Relaxed structures from a DFT study of these cases:
- pseudomorphic Os on Cu(111)
- Os (P63/mmc)

They can include metastable forms and reference structures, such as a clean host or a free molecule. Learned potentials proposed many of the starting structures, and made any amorphous part.

Whole layers (Cu8Os), relaxed in r2SCAN+rVV10 with the first 2 atoms held:
9
Lattice="2.5177 0 0 1.2589 2.1804 0 0 0 36.4" pbc="T T F"
Cu 1.259 0.727 2
Cu 2.518 1.454 4.056
Cu 2.518 0.002 6.107
Cu 1.26 0.731 8.166
Cu 2.519 1.46 10.223
Cu 2.519 0.008 12.283
Cu 1.26 0.737 14.341
Cu 2.519 1.465 16.404
Os 2.519 0.011 18.601

Whole layers (Cu8Os), relaxed in r2SCAN+rVV10 with the first 2 atoms held:
9
Lattice="2.5177 0 0 1.2589 2.1804 0 0 0 36.4" pbc="T T F"
Cu 1.259 0.727 2
Cu 2.518 1.454 4.056
Cu 0 0 6.107
Cu 1.258 0.727 8.166
Cu 2.517 1.454 10.223
Cu 2.517 0.001 12.283
Cu 1.258 0.727 14.344
Cu 2.517 1.454 16.407
Os 1.258 0.727 18.607

Whole layers (Cu8Os), relaxed in PBEsol with the first 2 atoms held:
9
Lattice="2.52 0 0 1.26 2.1824 0 0 0 36.4328" pbc="T T F"
Cu 1.26 0.728 2.002
Cu 2.52 1.455 4.059
Cu 1.26 2.181 6.112
Cu 1.26 0.724 8.172
Cu 2.519 1.45 10.23
Cu 1.259 2.175 12.292
Cu 1.259 0.719 14.352
Cu 2.519 1.444 16.419
Os 1.259 2.17 18.608

Whole layers (Cu8Os), relaxed in rev-vdW-DF2 with the first 2 atoms held:
9
Lattice="2.5511 0 0 1.2755 2.2093 0 0 0 36.8827" pbc="T T F"
Cu 1.276 0.736 2.027
Cu 2.551 1.473 4.109
Cu 1.275 2.206 6.188
Cu 1.275 0.73 8.274
Cu 2.55 1.464 10.358
Cu 1.274 2.198 12.447
Cu 1.274 0.723 14.534
Cu 2.549 1.458 16.624
Os 1.273 2.193 18.831

Whole layers (Cu8Os), relaxed in RPBE with the first 2 atoms held:
9
Lattice="2.5973 0 0 1.2986 2.2493 0 0 0 37.5502" pbc="T T F"
Cu 1.299 0.75 2.063
Cu 2.597 1.5 4.184
Cu 1.298 2.247 6.298
Cu 1.298 0.744 8.422
Cu 2.596 1.492 10.543
Cu 1.297 2.24 12.668
Cu 1.297 0.739 14.793
Cu 2.596 1.488 16.923
Os 1.297 2.238 19.137

Whole layers (Cu8Os2), relaxed in r2SCAN+rVV10 with the first 2 atoms held:
10
Lattice="2.5177 0 0 1.2589 2.1804 0 0 0 36.4" pbc="T T F"
Cu 1.259 0.727 2
Cu 2.518 1.454 4.056
Cu 1.258 2.179 6.11
Cu 1.258 0.725 8.171
Cu 2.517 1.451 10.23
Cu 1.258 2.177 12.29
Cu 1.258 0.723 14.349
Cu 2.517 1.451 16.401
Os 1.259 2.179 18.652
Os 1.259 0.725 20.853

Whole layers (Cu8Os2), relaxed in r2SCAN+rVV10 with the first 2 atoms held:
10
Lattice="2.5177 0 0 1.2589 2.1804 0 0 0 36.4" pbc="T T F"
Cu 1.259 0.727 2
Cu 2.518 1.454 4.056
Cu 1.259 2.177 6.107
Cu 1.259 0.72 8.165
Cu 2.517 1.443 10.221
Cu 1.259 2.168 12.28
Cu 1.259 0.712 14.339
Cu 2.518 1.439 16.393
Os 1.259 2.166 18.634
Os 2.518 1.439 20.837

Whole layers (Cu8Os2), relaxed in PBEsol with the first 2 atoms held:
10
Lattice="2.52 0 0 1.26 2.1824 0 0 0 36.4328" pbc="T T F"
Cu 1.26 0.728 2.002
Cu 2.52 1.455 4.059
Cu 1.258 2.178 6.111
Cu 1.257 0.719 8.17
Cu 2.516 1.443 10.228
Cu 1.254 2.167 12.289
Cu 1.254 0.709 14.349
Cu 2.513 1.433 16.407
Os 1.253 2.159 18.642
Os 2.513 1.431 20.842

Whole layers (Cu8Os2), relaxed in rev-vdW-DF2 with the first 2 atoms held:
10
Lattice="2.5511 0 0 1.2755 2.2093 0 0 0 36.8827" pbc="T T F"
Cu 1.276 0.736 2.026
Cu 2.551 1.473 4.109
Cu 1.274 2.208 6.188
Cu 1.273 0.733 8.272
Cu 2.548 1.468 10.356
Cu 3.822 2.203 12.444
Cu 1.269 0.728 14.53
Cu 2.543 1.463 16.611
Os 3.817 2.2 18.866
Os 2.542 1.464 21.066

Whole layers (Cu8Os2), relaxed in RPBE with the first 2 atoms held:
10
Lattice="2.5973 0 0 1.2986 2.2493 0 0 0 37.5502" pbc="T T F"
Cu 1.299 0.75 2.063
Cu 2.597 1.5 4.184
Cu 2.597 0.002 6.299
Cu 1.299 0.753 8.423
Cu 2.597 1.504 10.545
Cu 2.597 0.006 12.671
Cu 1.298 0.756 14.796
Cu 2.597 1.507 16.917
Os 2.597 0.01 19.192
Os 2.596 1.511 21.372

Whole layers (Cu8Os3), relaxed in r2SCAN+rVV10 with the first 2 atoms held:
11
Lattice="2.5177 0 0 1.2589 2.1804 0 0 0 36.4" pbc="T T F"
Cu 1.259 0.727 2
Cu 2.518 1.454 4.056
Cu 1.258 2.175 6.107
Cu 1.257 0.717 8.165
Cu 2.515 1.439 10.22
Cu 1.255 2.162 12.278
Cu 1.254 0.704 14.335
Cu 2.511 1.428 16.39
Os 1.251 2.153 18.645
Os 2.51 1.426 20.838
Os 1.251 2.153 23.022

Whole layers (Cu8Os3), relaxed in r2SCAN+rVV10 with the first 2 atoms held:
11
Lattice="2.5177 0 0 1.2589 2.1804 0 0 0 36.4" pbc="T T F"
Cu 1.259 0.727 2
Cu 2.518 1.454 4.056
Cu 1.259 2.18 6.108
Cu 1.259 0.726 8.168
Cu 2.518 1.453 10.225
Cu 1.259 2.179 12.283
Cu 1.259 0.725 14.341
Cu 2.518 1.452 16.393
Os 1.259 2.178 18.651
Os 2.518 1.451 20.879
Os 1.259 0.724 23.114

Whole layers (Cu8Os3), relaxed in PBEsol with the first 2 atoms held:
11
Lattice="2.52 0 0 1.26 2.1824 0 0 0 36.4328" pbc="T T F"
Cu 1.26 0.728 2.002
Cu 2.52 1.455 4.059
Cu 1.259 2.179 6.112
Cu 1.258 0.72 8.172
Cu 2.516 1.444 10.229
Cu 1.255 2.167 12.289
Cu 1.253 0.708 14.348
Cu 2.512 1.432 16.407
Os 1.25 2.155 18.657
Os 2.51 1.427 20.849
Os 1.249 2.153 23.032

Whole layers (Cu8Os3), relaxed in rev-vdW-DF2 with the first 2 atoms held:
11
Lattice="2.5511 0 0 1.2755 2.2093 0 0 0 36.8827" pbc="T T F"
Cu 1.276 0.736 2.026
Cu 2.551 1.473 4.109
Cu 2.551 0.001 6.188
Cu 1.275 0.739 8.273
Cu 2.55 1.476 10.356
Cu 2.55 0.003 12.442
Cu 1.274 0.739 14.526
Cu 2.549 1.474 16.61
Os 3.824 2.208 18.879
Os 2.548 1.471 21.07
Os 3.824 2.208 23.253

Whole layers (Cu8Os3), relaxed in RPBE with the first 2 atoms held:
11
Lattice="2.5973 0 0 1.2986 2.2493 0 0 0 37.5502" pbc="T T F"
Cu 1.299 0.75 2.063
Cu 2.597 1.5 4.184
Cu 1.299 2.247 6.299
Cu 1.298 0.745 8.421
Cu 2.597 1.493 10.542
Cu 1.298 2.24 12.666
Cu 1.298 0.738 14.789
Cu 2.597 1.484 16.911
Os 1.299 2.231 19.2
Os 2.597 1.481 21.387
Os 1.299 2.23 23.562

Whole layers (Cu8Os), relaxed in r2SCAN+rVV10 with the first 2 atoms held:
9
Lattice="2.5177 0 0 1.2589 2.1804 0 0 0 36.4" pbc="T T F"
Cu 1.259 0.727 2
Cu 2.518 1.454 4.056
Cu 1.259 2.18 6.106
Cu 1.259 0.725 8.164
Cu 2.518 1.451 10.221
Cu 1.26 2.177 12.281
Cu 1.26 0.723 14.329
Os 2.519 1.448 16.556
Cu 1.26 2.175 18.77

Whole layers (Cu8Os), relaxed in r2SCAN+rVV10 with the first 2 atoms held:
9
Lattice="2.5177 0 0 1.2589 2.1804 0 0 0 36.4" pbc="T T F"
Cu 1.259 0.727 2
Cu 2.518 1.454 4.056
Cu 0 0 6.106
Cu 1.259 0.727 8.164
Cu 2.518 1.453 10.222
Cu 0 0 12.281
Cu 1.259 0.727 14.334
Os 2.519 1.453 16.561
Cu 1.26 0.726 18.781

Whole layers (Cu8Os), relaxed in PBEsol with the first 2 atoms held:
9
Lattice="2.52 0 0 1.26 2.1824 0 0 0 36.4328" pbc="T T F"
Cu 1.26 0.728 2.002
Cu 2.52 1.455 4.059
Cu 2.519 0.002 6.111
Cu 1.259 0.731 8.17
Cu 2.518 1.46 10.228
Cu 2.518 0.007 12.29
Cu 1.257 0.736 14.342
Os 2.516 1.468 16.563
Cu 2.516 0.013 18.77

Whole layers (Cu8Os), relaxed in rev-vdW-DF2 with the first 2 atoms held:
9
Lattice="2.5511 0 0 1.2755 2.2093 0 0 0 36.8827" pbc="T T F"
Cu 1.276 0.736 2.027
Cu 2.551 1.473 4.109
Cu 2.551 0.001 6.188
Cu 1.275 0.739 8.273
Cu 2.55 1.477 10.359
Cu 2.55 0.005 12.447
Cu 1.274 0.743 14.523
Os 2.549 1.48 16.761
Cu 2.549 0.007 18.991

Whole layers (Cu8Os), relaxed in RPBE with the first 2 atoms held:
9
Lattice="2.5973 0 0 1.2986 2.2493 0 0 0 37.5502" pbc="T T F"
Cu 1.299 0.75 2.063
Cu 2.597 1.5 4.184
Cu 2.597 0.002 6.298
Cu 1.297 0.754 8.421
Cu 2.595 1.507 10.544
Cu 2.595 0.009 12.671
Cu 1.296 0.761 14.784
Os 2.594 1.511 17.033
Cu 2.594 0.011 19.269
